Relaxed surfaces of WTi3Al2Si6 (Cm)

Miller indices refer to the conventional cell with roughly a = 7.1 Å, b = 7.1 Å, c = 7.0 Å, beta = 104.7°. A slab's termination, or an adsorbate's site, needn't be the most stable one. Unless it was free, the lattice is the bulk crystal's, which may come from another functional.

A (11-1) slab (4 Al, 12 Si, 6 Ti and 2 W atoms), relaxed in RPBE with the first 12 atoms held:
24
Lattice="5.1221 0 0 -1.3061 7.7822 0 0 0 21.6917" pbc="T T F"
Si 1.353 4.42 6.027
Si 2.765 1.695 6.15
Al 0.182 1.762 6.13
Si -0.001 6.479 6.231
Ti 2.541 6.945 6.292
W 3.903 4.121 6.599
Ti 1.282 0.503 8.426
Si 3.831 5.818 8.354
Si -0.002 2.934 8.511
Al 2.552 2.939 8.524
Si 3.842 0.137 8.618
Ti 1.271 5.361 8.606
Si 1.275 6.992 10.577
Ti 3.86 1.716 10.684
Al 0.023 4.199 10.817
Si 2.58 4.192 10.82
W 3.831 6.577 10.808
Si 1.261 1.292 10.872
Ti 1.29 2.927 12.838
Ti 2.579 0.204 12.889
Si -0.014 0.504 13.051
Al 2.698 5.474 13.123
Si 0.098 5.565 13.094
Si 3.833 2.661 13.225

A (11-1) slab (4 Al, 12 Si, 6 Ti and 2 W atoms), relaxed in RPBE with the first 12 atoms held:
24
Lattice="5.1221 0 0 -1.3061 7.7822 0 0 0 21.6917" pbc="T T F"
Si 3.803 2.71 5.992
Al 2.671 5.455 6.11
Si -0.036 0.574 6.156
Si 0.09 5.545 6.153
Ti 2.555 0.234 6.291
Ti 1.267 2.977 6.364
Si 1.279 1.381 8.316
W 3.82 6.588 8.33
Ti 3.837 1.762 8.549
Al -0.006 4.193 8.46
Si 2.546 4.204 8.452
Si 1.259 7.079 8.618
Si 3.81 0.255 10.633
Ti 1.249 5.426 10.623
Si -0.027 2.91 10.71
Al 2.521 2.941 10.725
Ti 1.259 0.511 10.784
Si 3.827 5.913 10.789
W 3.897 4.184 12.572
Ti 2.536 6.972 12.902
Si -0.01 6.519 12.973
Si 2.758 1.74 13.107
Al 0.18 1.795 13.103
Si 1.348 4.461 13.167

A (11-1) slab with CO added as an adsorbate (4 Al, 1 C, 1 O, 12 Si, 6 Ti and 2 W atoms), relaxed in RPBE with the first 12 atoms held:
26
Lattice="5.1221 0 0 -1.3061 7.7822 0 0 0 21.6917" pbc="T T F"
Si 3.803 2.71 5.992
Al 2.671 5.455 6.11
Si -0.036 0.574 6.156
Si 0.09 5.545 6.153
Ti 2.555 0.234 6.291
Ti 1.267 2.977 6.364
Si 1.279 1.381 8.316
W 3.82 6.588 8.33
Ti 3.837 1.762 8.549
Al -0.006 4.193 8.46
Si 2.546 4.204 8.452
Si 1.259 7.079 8.618
Si 3.819 0.265 10.628
Ti 1.244 5.414 10.616
Si -0.009 2.891 10.737
Al 2.527 2.923 10.739
Ti 1.268 0.504 10.752
Si 3.831 5.934 10.81
W 3.899 4.14 12.699
Ti 2.514 7.002 12.904
Si -0.028 6.625 12.974
Si 2.66 1.615 13.063
Al 0.119 1.676 13.106
Si 1.344 4.591 13.087
C 4.005 3.953 14.716
O 4.057 3.867 15.876

A (11-1) slab with CO added as an adsorbate (4 Al, 1 C, 1 O, 12 Si, 6 Ti and 2 W atoms), relaxed in RPBE with the first 12 atoms held:
26
Lattice="5.1221 0 0 -1.3061 7.7822 0 0 0 21.6917" pbc="T T F"
Si 3.803 2.71 5.992
Al 2.671 5.455 6.11
Si -0.036 0.574 6.156
Si 0.09 5.545 6.153
Ti 2.555 0.234 6.291
Ti 1.267 2.977 6.364
Si 1.279 1.381 8.316
W 3.82 6.588 8.33
Ti 3.837 1.762 8.549
Al -0.006 4.193 8.46
Si 2.546 4.204 8.452
Si 1.259 7.079 8.618
Si 3.812 0.246 10.634
Ti 1.246 5.422 10.609
Si -0.033 2.916 10.706
Al 2.517 2.95 10.706
Ti 1.267 0.517 10.8
Si 3.826 5.921 10.808
W 3.89 4.176 12.576
Si -0.022 6.516 12.989
Ti 2.528 7.009 12.97
Al 0.152 1.796 13.1
Si 2.722 1.765 13.055
Si 1.332 4.454 13.146
C 2.598 7.248 15.069
O 2.641 7.371 16.219
